Relaxed structures from a DFT study of Cl at the coincidence interface of Rh(111) with N-terminated wurtzite AlN(000-1)

They can include metastable forms and reference structures, such as a clean host or a free molecule. Learned potentials proposed many of the starting structures, and made any amorphous part.

A periodic cell (Al36ClN36Rh83), relaxed in r2SCAN with the first 30 atoms held:
156
Lattice="8.0621 4.6547 0 -8.0621 4.6547 0 0 0 25.6194" pbc="T T T"
N -0.891 1.541 21.264
N -3.59 3.099 21.264
N 1.785 3.099 21.264
N -6.266 4.657 21.264
N -0.891 4.657 21.264
N 4.484 4.657 21.264
N -3.579 6.196 21.264
N 1.796 6.196 21.264
N -0.902 7.754 21.264
Al -2.676 1.566 21.894
Al 2.699 1.566 21.894
Al -0.02 3.099 21.894
Al 5.354 3.098 21.894
Al -2.676 4.632 21.894
Al 2.699 4.632 21.894
Al 0.011 6.221 21.894
Al 2.667 7.753 21.894
Al 0.012 9.287 21.894
Rh -1.791 3.099 24.238
Rh 3.584 3.099 24.238
Rh 0.897 7.754 24.238
Rh -0.451 0.773 24.287
Rh -4.474 3.101 24.287
Rh 0.9 3.101 24.287
Rh -5.821 5.422 24.287
Rh -3.138 5.429 24.287
Rh -0.447 5.422 24.287
Rh 2.237 5.428 24.287
Rh 4.928 5.422 24.287
Rh -1.787 7.756 24.287
Rh -3.123 2.306 0.842
Rh -0.441 2.342 0.842
Rh 2.251 2.306 0.84
Rh -7.187 4.647 0.842
Rh -1.813 4.646 0.842
Rh 3.562 4.647 0.84
Rh -3.128 6.995 0.841
Rh -0.436 6.961 0.842
Rh 2.246 6.995 0.842
Rh -4.48 4.649 0.855
Rh 0.895 4.649 0.854
Rh 6.269 4.649 0.855
Rh -1.785 1.547 3.028
Rh 0.897 1.548 3.022
Rh -5.826 3.878 3.028
Rh -3.138 3.868 3.028
Rh -0.451 3.879 3.028
Rh 2.237 3.868 3.027
Rh 4.923 3.879 3.027
Rh -4.473 6.201 3.027
Rh -1.792 6.202 3.022
Rh 0.9 6.202 3.028
Rh 3.583 6.2 3.022
Rh -0.449 8.524 3.028
Rh -0.449 0.77 5.228
Rh -4.48 3.097 5.227
Rh -1.793 3.097 5.218
Rh 0.893 3.096 5.221
Rh 3.582 3.097 5.219
Rh -5.828 5.423 5.22
Rh -3.134 5.424 5.221
Rh -0.45 5.424 5.227
Rh 2.239 5.429 5.221
Rh 4.925 5.426 5.221
Rh -1.79 7.75 5.221
Rh 0.894 7.751 5.223
Rh -3.139 2.32 7.412
Rh -0.445 2.32 7.411
Rh 2.233 2.323 7.402
Rh -7.16 4.649 7.416
Rh -4.48 4.643 7.425
Rh -1.792 4.652 7.412
Rh 0.891 4.652 7.427
Rh 3.586 4.652 7.402
Rh 6.276 4.653 7.425
Rh -3.133 6.972 7.401
Rh -0.452 6.982 7.415
Rh 2.236 6.97 7.416
Rh -1.75 1.545 9.6
Rh 0.897 1.548 9.646
Rh -3.159 3.835 9.599
Rh -5.84 3.894 9.614
Rh -0.472 3.911 9.6
Rh 2.182 3.874 9.557
Rh 4.954 3.921 9.556
Rh -4.451 6.15 9.554
Rh -1.795 6.202 9.646
Rh 0.921 6.203 9.613
Rh 3.582 6.196 9.646
Rh -0.46 8.503 9.613
Cl 3.576 3.088 11.45
Rh -1.795 3.097 11.687
Rh 0.893 7.751 11.719
Rh -0.388 0.652 11.824
Rh -4.614 3.102 11.825
Rh 0.695 3.09 11.834
Rh -3.033 5.258 11.833
Rh 2.337 5.281 11.827
Rh -0.381 5.537 11.825
Rh -5.748 5.585 11.828
Rh 5.017 5.597 11.834
Rh -1.972 7.737 11.826
N -0.013 0.013 13.84
N -5.355 3.099 13.841
N -0.012 6.183 13.84
N 0.021 3.097 13.857
N -2.699 4.67 13.856
N 2.673 4.68 13.861
N -5.396 6.175 13.863
N 5.361 6.182 13.856
N -2.657 7.748 13.861
Al -0.901 1.55 14.389
Al -3.579 3.099 14.389
Al 1.807 3.102 14.385
Al -6.276 4.645 14.387
Al -0.899 4.644 14.389
Al 4.471 4.633 14.385
Al -3.596 6.214 14.385
Al 1.788 6.207 14.387
Al -0.892 7.752 14.386
N -0.899 1.552 16.295
N -3.578 3.098 16.295
N 1.798 3.1 16.295
N -6.277 4.64 16.296
N -0.899 4.645 16.295
N 4.476 4.643 16.295
N -3.588 6.207 16.296
N 1.785 6.211 16.296
N -0.885 7.753 16.296
Al 0.003 3.098 16.875
Al -2.69 4.653 16.875
Al 2.685 4.654 16.872
Al -5.378 6.198 16.872
Al -0.001 6.2 16.878
Al 5.372 6.198 16.875
Al -2.684 7.752 16.872
Al 2.688 7.753 16.878
Al -0.002 9.305 16.878
N 0 3.099 18.776
N -2.687 4.65 18.777
N 2.687 4.651 18.776
N -5.375 6.201 18.776
N 0 6.202 18.779
N 5.375 6.202 18.777
N -2.687 7.753 18.776
N 2.688 7.753 18.779
N 0 9.305 18.779
Al -0.895 1.546 19.36
Al -3.585 3.099 19.36
Al 1.79 3.099 19.358
Al -6.269 4.652 19.36
Al -0.895 4.652 19.36
Al 4.48 4.652 19.359
Al -3.583 6.2 19.358
Al 1.793 6.2 19.36
Al -0.898 7.753 19.36

A periodic cell (Al36ClN36Rh83), relaxed in r2SCAN with the first 30 atoms held:
156
Lattice="8.0621 4.6547 0 -8.0621 4.6547 0 0 0 25.6194" pbc="T T T"
N -0.891 1.541 21.264
N -3.59 3.099 21.264
N 1.785 3.099 21.264
N -6.266 4.657 21.264
N -0.891 4.657 21.264
N 4.484 4.657 21.264
N -3.579 6.196 21.264
N 1.796 6.196 21.264
N -0.902 7.754 21.264
Al -2.676 1.566 21.894
Al 2.699 1.566 21.894
Al -0.02 3.099 21.894
Al 5.354 3.098 21.894
Al -2.676 4.632 21.894
Al 2.699 4.632 21.894
Al 0.011 6.221 21.894
Al 2.667 7.753 21.894
Al 0.012 9.287 21.894
Rh -1.791 3.099 24.238
Rh 3.584 3.099 24.238
Rh 0.897 7.754 24.238
Rh -0.451 0.773 24.287
Rh -4.474 3.101 24.287
Rh 0.9 3.101 24.287
Rh -5.821 5.422 24.287
Rh -3.138 5.429 24.287
Rh -0.447 5.422 24.287
Rh 2.237 5.428 24.287
Rh 4.928 5.422 24.287
Rh -1.787 7.756 24.287
Rh -3.086 2.306 0.84
Rh -0.405 2.34 0.842
Rh 2.289 2.304 0.839
Rh -7.15 4.645 0.844
Rh -1.776 4.646 0.843
Rh 3.6 4.646 0.843
Rh -3.092 6.994 0.845
Rh -0.4 6.96 0.842
Rh 2.283 6.994 0.843
Rh -4.442 4.647 0.857
Rh 0.931 4.648 0.854
Rh 6.307 4.648 0.854
Rh -1.713 1.548 3.025
Rh 0.968 1.544 3.024
Rh -5.759 3.874 3.03
Rh -3.07 3.868 3.03
Rh -0.384 3.878 3.029
Rh 2.305 3.866 3.029
Rh 4.991 3.879 3.03
Rh -4.406 6.199 3.031
Rh -1.724 6.203 3.025
Rh 0.968 6.198 3.029
Rh 3.652 6.2 3.023
Rh -0.381 8.522 3.03
Rh -0.353 0.769 5.225
Rh -4.381 3.093 5.226
Rh -1.698 3.094 5.225
Rh 0.99 3.093 5.219
Rh 3.681 3.096 5.22
Rh -5.724 5.42 5.225
Rh -3.034 5.422 5.232
Rh -0.354 5.426 5.222
Rh 2.337 5.425 5.22
Rh 5.023 5.427 5.221
Rh -1.696 7.753 5.226
Rh 0.989 7.752 5.228
Rh -3.011 2.33 7.425
Rh -0.325 2.314 7.412
Rh 2.362 2.316 7.396
Rh -7.042 4.643 7.421
Rh -4.357 4.641 7.43
Rh -1.671 4.649 7.416
Rh 1.015 4.651 7.411
Rh 3.715 4.652 7.42
Rh 6.394 4.651 7.423
Rh -3.017 6.968 7.413
Rh -0.328 6.975 7.42
Rh 2.361 6.963 7.406
Rh 2.428 3.871 9.524
Rh 1.033 1.497 9.577
Rh -1.603 1.555 9.646
Rh -5.669 3.884 9.586
Rh -0.336 3.904 9.561
Rh 5.095 3.911 9.586
Rh -4.293 6.176 9.61
Rh -1.654 6.187 9.624
Rh 1.062 6.187 9.62
Rh 3.748 6.208 9.627
Rh -0.316 8.487 9.632
Rh -2.967 3.829 9.674
Cl 1.424 3.107 11.545
Rh 3.863 3.095 11.733
Rh 1.103 7.769 11.715
Rh -4.451 3.096 11.801
Rh -1.315 3.084 11.843
Rh 2.453 5.366 11.824
Rh -5.597 5.468 11.806
Rh 5.15 5.596 11.837
Rh -1.733 7.746 11.778
Rh -0.304 0.608 11.855
Rh -2.872 5.256 11.851
Rh -0.283 5.598 11.851
N 2.551 1.529 13.833
N 5.263 3.095 13.774
N 2.595 7.753 13.801
N -0.237 3.092 13.851
N -2.821 4.694 13.886
N 2.547 4.667 13.853
N 7.945 4.675 13.876
N -0.118 6.173 13.877
N 5.238 6.159 13.875
Al 1.601 3.096 14.314
Al -1.041 1.539 14.428
Al -3.675 3.1 14.383
Al -6.377 4.645 14.384
Al 4.342 4.63 14.382
Al -1.036 4.651 14.424
Al -3.721 6.219 14.386
Al 1.684 6.208 14.387
Al -1.002 7.752 14.378
N 1.684 3.096 16.247
N -0.992 1.538 16.325
N -3.662 3.097 16.289
N -6.356 4.639 16.291
N 4.385 4.634 16.291
N -0.99 4.656 16.324
N -3.679 6.217 16.293
N 1.705 6.214 16.294
N -0.984 7.752 16.284
Al 2.592 1.554 16.859
Al -0.093 3.097 16.874
Al 5.292 3.098 16.883
Al 2.592 4.642 16.855
Al 7.981 4.644 16.879
Al -2.779 4.659 16.879
Al -0.082 6.205 16.879
Al 5.282 6.191 16.882
Al 2.611 7.753 16.88
N 2.635 1.552 18.766
N -0.049 3.098 18.777
N 5.328 3.098 18.78
N 2.635 4.645 18.764
N 8.016 4.645 18.779
N -2.741 4.651 18.779
N -0.046 6.206 18.779
N 5.321 6.2 18.78
N 2.641 7.753 18.778
Al -0.939 1.543 19.357
Al -3.629 3.099 19.364
Al 1.742 3.099 19.361
Al 4.431 4.65 19.36
Al -6.312 4.653 19.359
Al -0.939 4.653 19.357
Al -3.63 6.201 19.36
Al 1.75 6.198 19.358
Al -0.941 7.753 19.365

A periodic cell (Al36ClN36Rh83), relaxed in r2SCAN with the first 30 atoms held:
156
Lattice="8.0621 4.6547 0 -8.0621 4.6547 0 0 0 25.6194" pbc="T T T"
N -0.891 1.541 21.264
N -3.59 3.099 21.264
N 1.785 3.099 21.264
N -6.266 4.657 21.264
N -0.891 4.657 21.264
N 4.484 4.657 21.264
N -3.579 6.196 21.264
N 1.796 6.196 21.264
N -0.902 7.754 21.264
Al -2.676 1.566 21.894
Al 2.699 1.566 21.894
Al -0.02 3.099 21.894
Al 5.354 3.098 21.894
Al -2.676 4.632 21.894
Al 2.699 4.632 21.894
Al 0.011 6.221 21.894
Al 2.667 7.753 21.894
Al 0.012 9.287 21.894
Rh -1.791 3.099 24.238
Rh 3.584 3.099 24.238
Rh 0.897 7.754 24.238
Rh -0.451 0.773 24.287
Rh -4.474 3.101 24.287
Rh 0.9 3.101 24.287
Rh -5.821 5.422 24.287
Rh -3.138 5.429 24.287
Rh -0.447 5.422 24.287
Rh 2.237 5.428 24.287
Rh 4.928 5.422 24.287
Rh -1.787 7.756 24.287
Rh -3.123 2.307 0.842
Rh -0.442 2.341 0.842
Rh 2.25 2.307 0.842
Rh -7.187 4.647 0.841
Rh -1.812 4.647 0.838
Rh 3.561 4.648 0.843
Rh -3.131 6.996 0.842
Rh -0.436 6.963 0.842
Rh 2.248 6.997 0.843
Rh 0.894 4.65 0.852
Rh 6.269 4.649 0.853
Rh -4.479 4.651 0.854
Rh -1.787 1.549 3.025
Rh 0.896 1.55 3.02
Rh -5.827 3.879 3.028
Rh -3.138 3.867 3.025
Rh -0.453 3.878 3.027
Rh 2.236 3.868 3.026
Rh 4.924 3.879 3.028
Rh -4.469 6.2 3.037
Rh -1.791 6.202 3.015
Rh 0.9 6.202 3.023
Rh 3.577 6.199 3.032
Rh -0.451 8.529 3.034
Rh -0.449 0.768 5.218
Rh -4.479 3.1 5.226
Rh -1.79 3.097 5.224
Rh 0.892 3.097 5.225
Rh 3.581 3.101 5.225
Rh -5.832 5.427 5.222
Rh -3.143 5.43 5.212
Rh -0.449 5.425 5.212
Rh 2.245 5.428 5.218
Rh 4.93 5.426 5.223
Rh -1.795 7.749 5.223
Rh 0.895 7.752 5.222
Rh -3.122 2.335 7.419
Rh -0.452 2.322 7.428
Rh 2.213 2.336 7.421
Rh -1.795 4.645 7.374
Rh 0.905 4.649 7.4
Rh 6.272 4.646 7.425
Rh -7.166 4.651 7.409
Rh -4.484 4.658 7.423
Rh 3.588 4.657 7.414
Rh -3.141 6.974 7.409
Rh -0.451 6.966 7.406
Rh 2.244 6.975 7.409
Rh -1.765 1.516 9.594
Rh 0.894 1.53 9.615
Rh 2.253 3.846 9.6
Rh -5.839 3.911 9.603
Rh -3.214 3.851 9.599
Rh 4.917 3.896 9.611
Rh -4.464 6.218 9.602
Rh -1.83 6.221 9.605
Rh 0.967 6.23 9.6
Rh 3.586 6.213 9.629
Rh -0.468 8.515 9.607
Cl -0.503 4.328 10.066
Rh -1.79 3.083 11.671
Rh 3.588 3.096 11.717
Rh 0.905 7.807 11.718
Rh -0.398 0.695 11.799
Rh -4.594 3.098 11.816
Rh 0.823 3.077 11.828
Rh -3.077 5.323 11.822
Rh 2.314 5.324 11.821
Rh -5.756 5.524 11.822
Rh 4.988 5.534 11.818
Rh -1.911 7.77 11.833
Rh -0.358 5.611 11.958
N -0.009 0.016 13.829
N -5.356 3.095 13.837
N 0.018 3.099 13.849
N -2.695 4.669 13.844
N 2.675 4.67 13.845
N -5.384 6.18 13.839
N 5.361 6.181 13.837
N -2.668 7.753 13.845
N -0.014 6.196 13.93
Al -0.9 1.554 14.375
Al -3.575 3.1 14.375
Al 1.795 3.098 14.378
Al -6.275 4.642 14.379
Al -0.903 4.638 14.408
Al 4.472 4.643 14.381
Al -3.585 6.206 14.383
Al 1.791 6.209 14.399
Al -0.893 7.767 14.401
N -0.9 1.552 16.286
N -3.577 3.099 16.286
N 1.799 3.098 16.289
N -6.275 4.643 16.288
N -0.903 4.639 16.308
N 4.474 4.644 16.289
N -3.587 6.208 16.291
N 1.793 6.208 16.303
N -0.893 7.762 16.304
Al -0.001 0.001 16.878
Al 0.003 3.095 16.876
Al -2.692 4.651 16.878
Al 2.687 4.651 16.876
Al -5.376 6.199 16.872
Al -0.002 6.201 16.872
Al 5.373 6.2 16.871
Al -2.688 7.755 16.878
Al 2.691 7.754 16.876
N 0.001 3.097 18.777
N 2.688 4.649 18.777
N -2.689 4.65 18.778
N -5.375 6.202 18.774
N 0 6.203 18.776
N 5.375 6.202 18.774
N -2.689 7.754 18.778
N 2.688 7.755 18.777
N 0.001 9.307 18.778
Al -0.895 1.546 19.362
Al -3.585 3.099 19.361
Al 1.79 3.098 19.361
Al -6.269 4.653 19.361
Al -0.894 4.652 19.359
Al 4.48 4.653 19.361
Al -3.583 6.2 19.361
Al 1.792 6.2 19.359
Al -0.897 7.754 19.359

A periodic cell (Al36ClN36Rh83), relaxed in r2SCAN with the first 30 atoms held:
156
Lattice="8.0621 4.6547 0 -8.0621 4.6547 0 0 0 25.6194" pbc="T T T"
N -0.891 1.541 21.264
N -3.59 3.099 21.264
N 1.785 3.099 21.264
N -6.266 4.657 21.264
N -0.891 4.657 21.264
N 4.484 4.657 21.264
N -3.579 6.196 21.264
N 1.796 6.196 21.264
N -0.902 7.754 21.264
Al -2.676 1.566 21.894
Al 2.699 1.566 21.894
Al -0.02 3.099 21.894
Al 5.354 3.098 21.894
Al -2.676 4.632 21.894
Al 2.699 4.632 21.894
Al 0.011 6.221 21.894
Al 2.667 7.753 21.894
Al 0.012 9.287 21.894
Rh -1.791 3.099 24.238
Rh 3.584 3.099 24.238
Rh 0.897 7.754 24.238
Rh -0.451 0.773 24.287
Rh -4.474 3.101 24.287
Rh 0.9 3.101 24.287
Rh -5.821 5.422 24.287
Rh -3.138 5.429 24.287
Rh -0.447 5.422 24.287
Rh 2.237 5.428 24.287
Rh 4.928 5.422 24.287
Rh -1.787 7.756 24.287
Rh -3.126 2.308 0.841
Rh -0.445 2.343 0.84
Rh 2.248 2.307 0.838
Rh -7.19 4.647 0.839
Rh -1.816 4.648 0.841
Rh 3.56 4.647 0.841
Rh -3.131 6.998 0.841
Rh -0.438 6.962 0.841
Rh 2.243 6.996 0.842
Rh -4.482 4.649 0.855
Rh 0.892 4.651 0.854
Rh 6.267 4.651 0.855
Rh -1.79 1.549 3.024
Rh 0.89 1.549 3.021
Rh -5.831 3.882 3.024
Rh -3.138 3.869 3.035
Rh -0.454 3.88 3.024
Rh 2.232 3.87 3.022
Rh 4.914 3.878 3.034
Rh -4.479 6.203 3.022
Rh -1.797 6.204 3.022
Rh 0.896 6.209 3.035
Rh 3.578 6.204 3.024
Rh -0.457 8.527 3.025
Rh -0.456 0.774 5.223
Rh -4.493 3.099 5.224
Rh -1.807 3.103 5.212
Rh 0.884 3.1 5.218
Rh 3.581 3.105 5.211
Rh -5.834 5.427 5.217
Rh -3.144 5.43 5.223
Rh -0.46 5.427 5.223
Rh 2.233 5.426 5.226
Rh 4.917 5.432 5.224
Rh 0.885 7.747 5.212
Rh -1.798 7.753 5.225
Rh -3.152 2.334 7.409
Rh -0.466 2.322 7.397
Rh 2.229 2.33 7.364
Rh -7.177 4.65 7.391
Rh 0.879 4.636 7.429
Rh -4.507 4.66 7.427
Rh -1.804 4.658 7.407
Rh 3.582 4.655 7.413
Rh 6.28 4.665 7.433
Rh -3.142 6.983 7.408
Rh -0.46 6.981 7.412
Rh 2.225 6.974 7.414
Rh -1.777 1.551 9.59
Rh -5.848 3.879 9.584
Rh -3.162 3.859 9.601
Rh -0.513 3.944 9.595
Rh 2.228 3.87 9.595
Rh 4.932 3.918 9.605
Rh -4.401 6.201 9.612
Rh -1.807 6.212 9.637
Rh 0.925 6.202 9.61
Rh 3.575 6.198 9.636
Rh -0.483 8.487 9.603
Cl 1.181 1.721 10.04
Rh -1.808 3.081 11.69
Rh 3.584 3.129 11.722
Rh 0.877 7.775 11.695
Rh -0.447 0.654 11.841
Rh -4.61 3.104 11.82
Rh -3.068 5.314 11.835
Rh 2.288 5.343 11.827
Rh -0.392 5.544 11.825
Rh 4.975 5.524 11.817
Rh -1.921 7.754 11.826
Rh 0.739 3.131 11.883
Rh -5.726 5.545 11.896
N -0.002 0.007 13.849
N -5.348 3.089 13.845
N -2.688 4.665 13.844
N 2.689 4.66 13.837
N -0.007 6.179 13.847
N 5.37 6.185 13.837
N -2.659 7.748 13.847
N 0.033 3.105 13.876
N -5.371 6.167 13.893
Al -0.892 1.551 14.383
Al -3.571 3.097 14.38
Al 1.813 3.093 14.398
Al -6.269 4.628 14.399
Al -0.894 4.644 14.393
Al 4.487 4.643 14.38
Al -3.572 6.202 14.396
Al 1.793 6.199 14.38
Al -0.882 7.749 14.385
N -0.893 1.55 16.291
N -3.57 3.096 16.29
N 1.808 3.096 16.3
N -6.271 4.636 16.302
N -0.895 4.642 16.298
N 4.482 4.642 16.288
N -3.577 6.205 16.3
N 1.794 6.202 16.289
N -0.883 7.75 16.293
Al 0.009 3.096 16.875
Al -2.683 4.648 16.88
Al 2.694 4.65 16.877
Al -5.369 6.194 16.877
Al 0.005 6.197 16.876
Al 5.379 6.198 16.874
Al 2.696 7.747 16.877
Al -2.678 7.752 16.877
Al 0.002 9.303 16.878
N 0.004 3.097 18.776
N -2.684 4.648 18.779
N 2.692 4.649 18.777
N -5.371 6.199 18.777
N 0.004 6.201 18.776
N 5.378 6.201 18.775
N 2.692 7.75 18.776
N -2.684 7.753 18.777
N 0.003 9.304 18.778
Al -0.891 1.544 19.362
Al -3.582 3.097 19.362
Al 1.794 3.097 19.36
Al -6.266 4.65 19.361
Al -0.891 4.65 19.361
Al 4.484 4.651 19.362
Al -3.579 6.199 19.361
Al 1.796 6.198 19.362
Al -0.894 7.752 19.362

A periodic cell (Al36ClN36Rh84), relaxed in r2SCAN with the first 30 atoms held:
157
Lattice="8.0621 4.6547 0 -8.0621 4.6547 0 0 0 25.6194" pbc="T T T"
N -0.891 1.541 21.264
N -3.59 3.099 21.264
N 1.785 3.099 21.264
N -6.266 4.657 21.264
N -0.891 4.657 21.264
N 4.484 4.657 21.264
N -3.579 6.196 21.264
N 1.796 6.196 21.264
N -0.902 7.754 21.264
Al -2.676 1.566 21.894
Al 2.699 1.566 21.894
Al -0.02 3.099 21.894
Al 5.354 3.098 21.894
Al -2.676 4.632 21.894
Al 2.699 4.632 21.894
Al 0.011 6.221 21.894
Al 2.667 7.753 21.894
Al 0.012 9.287 21.894
Rh -1.791 3.099 24.238
Rh 3.584 3.099 24.238
Rh 0.897 7.754 24.238
Rh -0.451 0.773 24.287
Rh -4.474 3.101 24.287
Rh 0.9 3.101 24.287
Rh -5.821 5.422 24.287
Rh -3.138 5.429 24.287
Rh -0.447 5.422 24.287
Rh 2.237 5.428 24.287
Rh 4.928 5.422 24.287
Rh -1.787 7.756 24.287
Rh -3.124 2.307 0.827
Rh -0.441 2.342 0.826
Rh 2.252 2.306 0.825
Rh -7.188 4.646 0.825
Rh -4.48 4.649 0.837
Rh -1.814 4.647 0.823
Rh 0.895 4.649 0.837
Rh 3.563 4.647 0.826
Rh 6.27 4.649 0.837
Rh -3.128 6.997 0.824
Rh -0.436 6.96 0.824
Rh 2.246 6.995 0.827
Rh 0.895 1.547 2.997
Rh -1.784 1.551 2.997
Rh -5.831 3.879 2.998
Rh -3.142 3.869 2.996
Rh -0.45 3.88 2.999
Rh 2.239 3.864 2.997
Rh 4.925 3.883 2.996
Rh -4.473 6.2 2.999
Rh -1.792 6.202 2.983
Rh 0.903 6.198 2.996
Rh 3.582 6.202 2.997
Rh -0.452 8.524 2.999
Rh -0.453 0.767 5.185
Rh -4.477 3.098 5.179
Rh -1.799 3.102 5.169
Rh 0.894 3.102 5.185
Rh 3.588 3.099 5.17
Rh -5.821 5.423 5.184
Rh -3.129 5.427 5.178
Rh -0.456 5.431 5.178
Rh 2.235 5.428 5.179
Rh 4.923 5.421 5.179
Rh -1.796 7.744 5.178
Rh 0.892 7.745 5.169
Rh -0.474 2.33 7.324
Rh 2.256 2.338 7.325
Rh -7.163 4.625 7.324
Rh -3.144 2.319 7.352
Rh 6.268 4.624 7.375
Rh -4.459 4.661 7.376
Rh -1.795 4.655 7.364
Rh 0.873 4.663 7.376
Rh 3.583 4.656 7.351
Rh -3.131 6.975 7.364
Rh -0.455 6.972 7.364
Rh 2.243 6.971 7.351
Rh 0.892 1.545 9.368
Rh -1.784 1.488 9.478
Rh -5.781 3.91 9.478
Rh 2.181 3.893 9.48
Rh 3.58 6.2 9.55
Rh -3.135 3.861 9.57
Rh -0.486 3.877 9.573
Rh 4.913 3.877 9.57
Rh -4.462 6.228 9.573
Rh 0.902 6.209 9.57
Rh -0.437 8.497 9.573
Rh -1.796 6.2 9.654
Cl 0.892 1.544 11.572
Rh -1.766 2.777 11.626
Rh 3.289 3.231 11.625
Rh 1.155 7.936 11.625
Rh -4.415 3.059 11.779
Rh 4.857 5.385 11.778
Rh 2.236 5.501 11.778
Rh -2.709 5.045 11.918
Rh -0.336 5.984 11.917
Rh -2.337 7.57 11.917
Rh 0.555 3.664 12.03
Rh 7.288 4.847 12.03
Rh -5.164 5.434 12.03
N -5.355 3.102 13.833
N 2.673 4.665 13.833
N 5.367 6.181 13.833
N 0.016 3.13 13.966
N 8.024 4.647 13.965
N -2.67 4.659 13.963
N -5.356 6.17 13.966
N -0.019 6.212 13.962
N -2.689 7.732 13.962
Al -0.913 1.568 14.44
Al -3.575 3.09 14.404
Al 1.818 3.101 14.439
Al -6.283 4.624 14.44
Al 4.467 4.646 14.404
Al 1.792 6.212 14.404
Al -0.892 4.664 14.482
Al -3.574 6.189 14.482
Al -0.912 7.749 14.482
N -0.903 1.562 16.331
N -3.581 3.093 16.313
N 1.808 3.096 16.331
N -6.281 4.636 16.331
N 4.473 4.65 16.313
N 1.794 6.206 16.313
N -0.894 4.652 16.37
N -3.582 6.198 16.37
N -0.9 7.753 16.37
Al 0.008 3.103 16.909
Al 5.367 3.102 16.917
Al -2.687 4.642 16.917
Al 2.69 4.656 16.902
Al 8.053 4.654 16.91
Al -5.375 6.192 16.909
Al 0.006 6.206 16.917
Al 5.367 6.201 16.902
Al 2.691 7.747 16.902
N 0 -0.001 18.799
N 0.004 3.097 18.799
N 5.37 3.102 18.805
N -2.688 4.644 18.805
N 2.688 4.651 18.793
N -5.378 6.199 18.799
N 0.006 6.204 18.805
N 5.374 6.202 18.793
N 2.688 7.752 18.793
Al -0.895 1.547 19.373
Al -3.586 3.097 19.375
Al 1.792 3.098 19.373
Al -6.271 4.651 19.373
Al -0.892 4.652 19.371
Al 4.479 4.654 19.375
Al -3.583 6.198 19.371
Al 1.795 6.2 19.375
Al -0.899 7.755 19.371
